Relaxed structures: P63/mmc Pt2Si3(0001) on Fm-3m Ag(111)

4 cells of Pt2Si3(0001) on 7 of Ag(111), with [1-210] along [2-31]; the film is strained by −2.1% and −2.1% in the plane and +1.7% along its normal. The learned potential PET-MAD placed the film on the substrate, for up to three pairs of terminations. DFT then relaxed up to 6 Å on each side of the interface, with the rest of the substrate held and the rest of the film rigid, and the same atoms of each slab alone.

The interface (35 Ag, 16 Pt and 24 Si atoms), relaxed in r2SCAN+rVV10:
75
Lattice="-1.4434 7.5003 0 -5.7737 -5.0002 0 0 0 35.84" pbc="T T F"
Ag -5.772 -3.334 6.877
Ag -4.329 -0.834 6.877
Ag -1.442 -0.834 6.877
Ag -5.772 1.666 6.877
Ag -2.886 1.666 6.877
Ag -4.329 4.166 6.877
Ag -1.442 4.166 6.877
Ag -4.329 -2.504 9.236
Ag -5.773 -0.004 9.236
Ag -2.886 -0.004 9.236
Ag -4.329 2.496 9.236
Ag -1.442 2.496 9.236
Ag -2.886 4.996 9.236
Ag -1.442 7.497 9.236
Ag -5.774 -1.667 11.586
Ag -2.887 -1.667 11.586
Ag -4.33 0.833 11.586
Ag -1.443 0.833 11.586
Ag -5.774 3.333 11.586
Ag -2.887 3.333 11.586
Ag -1.443 5.834 11.586
Ag -5.791 -3.358 13.923
Ag -1.446 -0.806 13.941
Ag -2.85 1.657 13.929
Ag -4.318 4.168 13.851
Ag -4.33 -0.812 13.978
Ag -5.778 1.647 13.98
Ag -1.417 4.166 14
Ag -4.348 -2.581 16.149
Ag -4.245 2.535 16.162
Ag -2.955 5.056 16.191
Ag -2.933 -0.004 16.41
Ag -7.157 2.447 16.391
Ag -1.418 2.523 16.398
Ag -5.766 -0.022 16.526
Pt -4.132 -1.548 18.623
Pt -1.395 0.798 18.621
Pt -5.215 2.036 18.621
Pt -2.029 4.336 18.624
Si -5.012 -3.614 19.362
Si -1.919 -1.37 19.375
Si -3.001 2.341 19.379
Si -5.719 -0.072 19.485
Si -4.179 -1.667 21.008
Si -1.39 0.779 20.994
Si -5.112 2.056 21.008
Si -2.099 4.408 21.011
Pt -5.019 -3.712 21.886
Pt -2.005 -1.343 21.888
Pt -5.719 -0.075 21.914
Pt -2.924 2.368 21.887
Si -3.54 0.319 23.241
Si -0.705 2.865 23.242
Si -4.273 4.111 23.235
Si -1.354 6.636 23.241
Pt -4.99 -3.804 24.619
Pt -2.103 -1.304 24.619
Pt -5.712 -0.054 24.619
Pt -2.825 2.446 24.619
Si -4.27 -1.72 25.56
Si -1.383 0.78 25.56
Si -4.991 2.03 25.56
Si -2.105 4.53 25.56
Si -5 -3.805 27.041
Si -2.113 -1.305 27.041
Si -5.722 -0.055 27.041
Si -2.835 2.445 27.041
Pt -4.28 -1.72 28.056
Pt -1.393 0.78 28.056
Pt -5.002 2.03 28.056
Pt -2.115 4.53 28.056
Si -3.56 0.364 28.94
Si -0.673 2.864 28.94
Si -4.282 4.114 28.94
Si -1.395 6.614 28.94

The strained slab of P63/mmc Pt2Si3(0001) alone (16 Pt and 24 Si atoms), relaxed in r2SCAN+rVV10:
40
Lattice="-1.4434 7.5003 0 -5.7737 -5.0002 0 0 0 24" pbc="T T F"
Pt -4.273 -1.735 6.875
Pt -1.39 0.764 6.874
Pt -5.002 2.014 6.875
Pt -2.111 4.51 6.875
Si -4.998 -3.816 7.562
Si -2.107 -1.319 7.562
Si -5.72 -0.07 7.561
Si -2.836 2.429 7.561
Si -4.274 -1.731 9.224
Si -1.389 0.768 9.224
Si -5 2.018 9.224
Si -2.111 4.517 9.224
Pt -4.998 -3.813 10.053
Pt -2.109 -1.315 10.053
Pt -5.72 -0.065 10.053
Pt -2.834 2.435 10.053
Si -3.553 0.342 11.436
Si -0.666 2.843 11.436
Si -4.274 4.093 11.436
Si -1.387 6.593 11.436
Pt -4.994 -3.836 12.791
Pt -2.107 -1.336 12.791
Pt -5.715 -0.086 12.791
Pt -2.829 2.415 12.791
Si -4.274 -1.751 13.732
Si -1.387 0.749 13.732
Si -4.995 1.999 13.732
Si -2.108 4.499 13.732
Si -5.004 -3.837 15.213
Si -2.117 -1.336 15.213
Si -5.726 -0.086 15.213
Si -2.839 2.414 15.213
Pt -4.284 -1.751 16.228
Pt -1.397 0.749 16.228
Pt -5.006 1.999 16.228
Pt -2.119 4.499 16.228
Si -3.564 0.332 17.112
Si -0.677 2.833 17.112
Si -4.285 4.083 17.112
Si -1.399 6.583 17.112

The interface (35 Ag, 16 Pt and 24 Si atoms), relaxed in r2SCAN+rVV10:
75
Lattice="-1.4434 7.5003 0 -5.7737 -5.0002 0 0 0 35.84" pbc="T T F"
Ag -5.772 -3.334 6.923
Ag -4.329 -0.834 6.923
Ag -1.442 -0.834 6.923
Ag -5.772 1.666 6.923
Ag -2.886 1.666 6.923
Ag -4.329 4.166 6.923
Ag -1.442 4.166 6.923
Ag -4.329 -2.504 9.282
Ag -5.773 -0.004 9.282
Ag -2.886 -0.004 9.282
Ag -4.329 2.496 9.282
Ag -1.442 2.496 9.282
Ag -2.886 4.996 9.282
Ag -1.442 7.497 9.282
Ag -5.774 -1.667 11.632
Ag -2.887 -1.667 11.632
Ag -4.33 0.833 11.632
Ag -1.443 0.833 11.632
Ag -5.774 3.333 11.632
Ag -2.887 3.333 11.632
Ag -1.443 5.834 11.632
Ag -5.763 -3.336 13.937
Ag -1.443 -0.838 13.922
Ag -2.874 1.679 13.929
Ag -4.369 -0.867 13.998
Ag -5.712 1.647 13.99
Ag -4.325 4.172 14.043
Ag -1.44 4.221 14.003
Ag -2.882 -0.02 16.18
Ag -7.181 2.494 16.18
Ag -1.45 2.503 16.211
Ag -4.37 -2.56 16.438
Ag -4.252 2.487 16.404
Ag -2.897 5.068 16.41
Ag -5.756 -0.004 16.581
Si -4.253 4.163 18.449
Si -3.573 0.425 18.488
Si -0.611 2.958 18.481
Si -1.356 6.618 18.475
Pt -4.974 -3.748 19.395
Pt -2.083 -1.271 19.407
Pt -2.819 2.495 19.405
Pt -5.698 0 19.509
Si -4.232 -1.657 20.74
Si -1.357 0.858 20.7
Si -4.959 2.131 20.744
Si -2.098 4.609 20.749
Pt -4.949 -3.686 22.136
Pt -2.067 -1.183 22.14
Pt -2.788 2.57 22.141
Pt -5.673 0.069 22.174
Si -3.506 0.478 23.062
Si -0.624 2.971 23.06
Si -4.233 4.228 23.056
Si -1.35 6.73 23.061
Si -4.96 -3.702 24.564
Si -2.073 -1.202 24.564
Si -5.682 0.048 24.564
Si -2.795 2.548 24.564
Pt -3.519 0.465 25.495
Pt -0.632 2.965 25.495
Pt -4.24 4.215 25.495
Pt -1.353 6.715 25.495
Si -4.231 -1.606 26.92
Si -1.345 0.894 26.92
Si -4.953 2.144 26.92
Si -2.066 4.644 26.92
Pt -3.507 0.483 28.239
Pt -0.62 2.984 28.239
Pt -4.229 4.234 28.239
Pt -1.342 6.734 28.239
Si -4.952 -3.682 29.003
Si -2.065 -1.182 29.003
Si -5.674 0.069 29.003
Si -2.787 2.569 29.003

The strained slab of P63/mmc Pt2Si3(0001) alone (16 Pt and 24 Si atoms), relaxed in r2SCAN+rVV10:
40
Lattice="-1.4434 7.5003 0 -5.7737 -5.0002 0 0 0 24" pbc="T T F"
Si -3.549 0.358 6.879
Si -0.662 2.858 6.879
Si -4.27 4.108 6.879
Si -1.383 6.608 6.879
Pt -4.994 -3.814 7.586
Pt -2.107 -1.314 7.586
Pt -5.716 -0.064 7.586
Pt -2.829 2.436 7.586
Si -4.241 -1.646 8.989
Si -1.354 0.854 8.989
Si -4.963 2.104 8.989
Si -2.076 4.604 8.989
Pt -4.936 -3.659 10.317
Pt -2.05 -1.159 10.317
Pt -5.658 0.092 10.317
Pt -2.771 2.592 10.317
Si -3.498 0.494 11.249
Si -0.611 2.994 11.249
Si -4.22 4.244 11.249
Si -1.333 6.744 11.249
Si -4.96 -3.719 12.737
Si -2.073 -1.219 12.737
Si -5.682 0.031 12.737
Si -2.795 2.531 12.737
Pt -3.518 0.448 13.668
Pt -0.631 2.948 13.668
Pt -4.24 4.198 13.668
Pt -1.353 6.698 13.668
Si -4.231 -1.623 15.093
Si -1.344 0.877 15.093
Si -4.953 2.127 15.093
Si -2.066 4.627 15.093
Pt -3.507 0.467 16.412
Pt -0.62 2.967 16.412
Pt -4.229 4.217 16.412
Pt -1.342 6.717 16.412
Si -4.952 -3.698 17.177
Si -2.065 -1.198 17.177
Si -5.673 0.052 17.177
Si -2.787 2.552 17.177

The interface (35 Ag, 16 Pt and 24 Si atoms), relaxed in r2SCAN+rVV10:
75
Lattice="-1.4434 7.5003 0 -5.7737 -5.0002 0 0 0 35.84" pbc="T T F"
Ag -5.772 -3.334 7.005
Ag -4.329 -0.834 7.005
Ag -1.442 -0.834 7.005
Ag -5.772 1.666 7.005
Ag -2.886 1.666 7.005
Ag -4.329 4.166 7.005
Ag -1.442 4.166 7.005
Ag -4.329 -2.504 9.364
Ag -5.773 -0.004 9.364
Ag -2.886 -0.004 9.364
Ag -4.329 2.496 9.364
Ag -1.442 2.496 9.364
Ag -2.886 4.996 9.364
Ag -1.442 7.497 9.364
Ag -5.774 -1.667 11.714
Ag -2.887 -1.667 11.714
Ag -4.33 0.833 11.714
Ag -1.443 0.833 11.714
Ag -5.774 3.333 11.714
Ag -2.887 3.333 11.714
Ag -1.443 5.834 11.714
Ag -4.299 -0.841 14.027
Ag -5.781 1.704 14.029
Ag -1.467 4.141 14.033
Ag -4.325 4.174 14.006
Ag -5.791 -3.337 14.117
Ag -1.427 -0.818 14.113
Ag -2.87 1.655 14.09
Ag -5.774 0.005 16.197
Ag -4.308 -2.523 16.369
Ag -4.311 2.518 16.354
Ag -2.92 4.997 16.399
Ag -2.939 0.064 16.501
Ag -1.353 2.534 16.564
Ag -1.462 7.416 16.582
Si -5.125 -3.607 18.548
Si -2.15 -1.152 18.548
Si -2.95 2.559 18.543
Si -5.818 0.11 18.607
Pt -3.631 0.497 19.612
Pt -0.793 3.028 19.616
Pt -4.368 4.276 19.55
Pt -1.464 6.804 19.625
Si -4.382 -1.582 20.539
Si -5.064 2.188 20.541
Si -2.217 4.711 20.542
Si -1.485 0.941 20.58
Si -4.381 4.233 22.024
Si -3.657 0.463 22.055
Si -0.789 2.99 22.058
Si -1.482 6.747 22.062
Pt -4.391 -1.618 22.989
Pt -1.499 0.898 23.011
Pt -5.086 2.143 22.991
Pt -2.224 4.663 22.99
Si -5.093 -3.646 24.366
Si -2.206 -1.146 24.366
Si -5.815 0.104 24.366
Si -2.928 2.604 24.366
Pt -4.373 -1.56 25.736
Pt -1.486 0.94 25.736
Pt -5.095 2.19 25.736
Pt -2.208 4.69 25.736
Si -3.652 0.523 26.558
Si -0.765 3.023 26.558
Si -4.373 4.273 26.558
Si -1.486 6.773 26.558
Si -4.375 -1.566 28.233
Si -1.489 0.935 28.233
Si -5.097 2.185 28.233
Si -2.21 4.685 28.233
Pt -3.653 0.518 28.907
Pt -0.766 3.018 28.907
Pt -4.375 4.268 28.907
Pt -1.488 6.768 28.907

The strained slab of P63/mmc Pt2Si3(0001) alone (16 Pt and 24 Si atoms), relaxed in r2SCAN+rVV10:
40
Lattice="-1.4434 7.5003 0 -5.7737 -5.0002 0 0 0 24" pbc="T T F"
Si -5.096 -3.657 6.953
Si -2.209 -1.156 6.953
Si -5.818 0.093 6.953
Si -2.931 2.593 6.953
Pt -3.654 0.507 7.777
Pt -0.767 3.007 7.776
Pt -4.376 4.257 7.776
Pt -1.489 6.757 7.777
Si -4.376 -1.577 8.783
Si -1.489 0.923 8.782
Si -5.097 2.173 8.782
Si -2.211 4.674 8.783
Si -3.653 0.506 10.282
Si -0.766 3.006 10.282
Si -4.375 4.256 10.282
Si -1.488 6.756 10.282
Pt -4.374 -1.576 11.191
Pt -1.487 0.924 11.191
Pt -5.096 2.174 11.191
Pt -2.209 4.675 11.191
Si -5.098 -3.659 12.566
Si -2.211 -1.159 12.566
Si -5.82 0.091 12.566
Si -2.933 2.591 12.566
Pt -4.378 -1.572 13.936
Pt -1.491 0.928 13.936
Pt -5.1 2.178 13.936
Pt -2.213 4.678 13.936
Si -3.656 0.511 14.758
Si -0.77 3.011 14.758
Si -4.378 4.261 14.758
Si -1.491 6.761 14.758
Si -4.38 -1.578 16.433
Si -1.494 0.922 16.433
Si -5.102 2.172 16.433
Si -2.215 4.672 16.433
Pt -3.658 0.506 17.107
Pt -0.771 3.006 17.107
Pt -4.38 4.256 17.107
Pt -1.493 6.756 17.107
